Relaxed crystal structures

PbWO4 (P213), relaxed in r2SCAN:
{"group": "P2_13", "cell": {"a": 7.388}, "sites": [["Pb", "4a", 0.8497, 0.8497, 0.8497], ["W", "4a", 0.1686, 0.1686, 0.1686], ["O", "4a", 0.3082, 0.3082, 0.3082], ["O", "12b", 0.868, 0.7801, 0.541]]}
